Pt3ZnPbSb (Cm)

Pt3ZnPbSb was derived from Pt3BiSb2 (Cmcm; itself a constructed crystal) by replacing Bi by Zn, then replacing 50% of the Sb by Pb in an ordered pattern, then rearranging the Pb and Sb atoms into a pattern of space group Cm.

Method
Structure relaxed by r2SCAN in a DFT program. Also run on that structure: the hybrid HSE06. Relaxed separately: PBEsol and the machine-learned potential SevenNet-l3i5.

Computing times, on virtual CPUs of a shared AMD EPYC server
Method | k-points | One run
r2SCAN | 5×5×5 | 3.4 min on 4 CPUs
PBEsol | 5×5×5 | 4.8 min on 2 CPUs
HSE06 | 5×5×5 | 3 min on 16 CPUs
SevenNet-l3i5 | n/a | under 1 s on 1 CPU
One run is the wall time to compute the 24-atom cell from scratch, at fixed geometry with those k-points, plus any analysis of its bands, orbitals and charges, which differs between methods.

HSE06 tends to make a metal's bands too wide and its moments too large, so a GGA is often nearer to measurement. The density of states is a broadened average over interpolated bands, and can be 20% or more from the value at the Fermi level itself. The k-mesh alone can make changes of about 3% in the density of states, so its trend here is hardly resolved.

Properties
Formation energy (eV/atom): r2SCAN gives −0.406, PBEsol gives −0.328, SevenNet-l3i5 gives −0.345
Volume per atom (Å³): r2SCAN gives 19.72, PBEsol gives 19.33, SevenNet-l3i5 gives 20.43
Density of states within 0.4 eV of E_F (states/eV per atom): r2SCAN gives 0.35, HSE06 gives 0.30, PBEsol gives 0.37

It has no band gap in r2SCAN. It has none in HSE06 either.

Structure
The crystal is monoclinic, Cm (No. 8), with a = 13.927 Å, b = 11.043 Å, c = 7.169 Å, β = 120.8°. Its sites are Pb 4b (0.0439, 0.2549, 0.333), 2a (0.7020, 0, 0.646), 2a (0.0417, 0, 0.002); Sb 2a (0.2055, 0, 0.645), 2a (0.5420, 0, 0.997), 4b (0.2062, 0.2430, 0.994); Pt 4b (0.3673, 0.3745, 0.999), 4b (0.3700, 0.1244, 0.978), 4b (0.2292, 0.1257, 0.348), 4b (0.2219, 0.3755, 0.322), 4b (0.0267, 0.3737, 0.665), 4b (0.0344, 0.1243, 0.655); Zn 4b (0.3738, 0.2611, 0.672), 2a (0.8812, 0, 0.326), 2a (0.3807, 0, 0.319).